Relaxed structures: P-3c1 Mg4Ta2O9(0001) on P63/mmc WSe2(0001)

3 cells of Mg4Ta2O9(0001) on 7 of WSe2(0001), with [10-10] along [5-4-10]; the film is strained by −1.9% and −1.9% in the plane and +1.4% along its normal. The learned potential PET-MAD placed the film on the substrate, for up to three pairs of terminations. DFT then relaxed up to 6 Å on each side of the interface, with the rest of the substrate held and the rest of the film rigid, and the same atoms of each slab alone.

The strained slab of P-3c1 Mg4Ta2O9(0001) alone (36 Mg, 81 O and 18 Ta atoms), relaxed in r2SCAN+rVV10:
135
Lattice="-1.6497 8.5719 0 -6.5986 -5.7146 0 0 0 33.6" pbc="T T F"
Mg -7.02 -3.292 6.962
Mg -5.37 1.47 6.962
Mg -3.72 6.232 6.962
O -5.801 -4.635 7.372
O -3.842 -2.724 7.372
O -6.466 -1.566 7.372
O -1.517 -0.614 7.372
O -4.152 0.127 7.372
O -7.142 1.086 7.372
O -2.193 2.039 7.372
O -4.817 3.196 7.372
O -2.502 4.89 7.372
Ta -4.82 -1.387 8.242
Ta -8.12 2.422 8.242
Ta -3.171 3.375 8.242
Mg -7.569 -0.435 8.745
Mg -2.62 0.518 8.745
Mg -5.92 4.327 8.745
O -5.305 -2.795 9.727
O -3.358 -1.103 9.727
O -5.797 -0.263 9.727
O -0.848 0.689 9.727
O -3.655 1.967 9.727
O -6.657 2.706 9.727
O -1.708 3.659 9.727
O -4.147 4.499 9.727
O -2.006 6.729 9.727
Mg -7.019 -3.292 10.616
Mg -5.37 1.47 10.616
Mg -3.72 6.232 10.616
Ta -4.82 -1.387 11.232
Ta -8.119 2.422 11.232
Ta -3.17 3.375 11.232
O -6.039 -4.511 12.075
O -3.616 -2.58 12.075
O -6.456 -1.831 12.073
O -1.507 -0.879 12.073
O -4.389 0.251 12.075
O -6.915 1.23 12.075
O -1.966 2.182 12.075
O -4.806 2.931 12.073
O -2.739 5.013 12.075
Mg -7.569 -0.434 13.049
Mg -2.62 0.518 13.049
Mg -5.92 4.328 13.049
Mg -7.019 -3.292 13.481
Mg -5.37 1.47 13.481
Mg -3.72 6.232 13.481
O -5.252 -3.026 14.456
O -3.187 -0.94 14.453
O -6.023 -0.195 14.456
O -1.074 0.757 14.456
O -3.602 1.736 14.456
O -6.486 2.869 14.453
O -1.537 3.822 14.453
O -4.373 4.567 14.456
O -1.953 6.498 14.456
Ta -4.819 -1.388 15.294
Ta -8.119 2.422 15.294
Ta -3.17 3.374 15.294
Mg -7.569 -0.436 15.943
Mg -2.62 0.517 15.943
Mg -5.919 4.326 15.943
O -5.998 -4.76 16.8
O -3.852 -2.492 16.801
O -6.26 -1.674 16.8
O -1.311 -0.722 16.8
O -4.348 0.003 16.8
O -7.152 1.317 16.801
O -2.203 2.27 16.801
O -4.61 3.088 16.8
O -2.699 4.765 16.8
Mg -7.019 -3.292 17.667
Mg -5.37 1.47 17.667
Mg -3.72 6.232 17.667
Ta -4.82 -1.388 18.306
Ta -8.119 2.422 18.306
Ta -3.17 3.374 18.306
O -5.479 -2.951 19.143
O -3.138 -1.177 19.146
O -5.843 -0.036 19.146
O -0.894 0.916 19.146
O -3.829 1.811 19.143
O -6.437 2.633 19.146
O -1.488 3.585 19.146
O -4.194 4.726 19.146
O -2.18 6.573 19.143
Mg -7.569 -0.435 20.132
Mg -2.62 0.517 20.132
Mg -5.92 4.327 20.132
Mg -7.019 -3.292 20.546
Mg -5.37 1.47 20.546
Mg -3.72 6.232 20.546
O -5.811 -4.586 21.534
O -3.797 -2.739 21.532
O -6.503 -1.6 21.535
O -1.554 -0.648 21.535
O -4.161 0.176 21.534
O -7.096 1.07 21.532
O -2.147 2.023 21.532
O -4.853 3.162 21.535
O -2.511 4.938 21.534
Ta -4.819 -1.387 22.378
Ta -8.119 2.423 22.378
Ta -3.17 3.375 22.378
Mg -7.569 -0.436 22.987
Mg -2.62 0.517 22.987
Mg -5.919 4.327 22.987
O -5.306 -2.791 23.875
O -3.36 -1.11 23.872
O -5.791 -0.265 23.875
O -0.842 0.688 23.875
O -3.657 1.971 23.875
O -6.659 2.699 23.872
O -1.71 3.652 23.872
O -4.141 4.498 23.875
O -2.007 6.733 23.875
Mg -7.017 -3.293 24.841
Mg -5.367 1.469 24.841
Mg -3.717 6.231 24.841
Ta -4.816 -1.388 25.363
Ta -8.116 2.421 25.363
Ta -3.167 3.374 25.363
O -6.05 -4.543 26.226
O -3.633 -2.552 26.227
O -6.417 -1.832 26.227
O -1.468 -0.879 26.227
O -4.4 0.219 26.226
O -6.932 1.258 26.227
O -1.983 2.21 26.227
O -4.767 2.93 26.227
O -2.751 4.981 26.226
Mg -7.566 -0.436 26.68
Mg -2.617 0.517 26.68
Mg -5.916 4.326 26.68
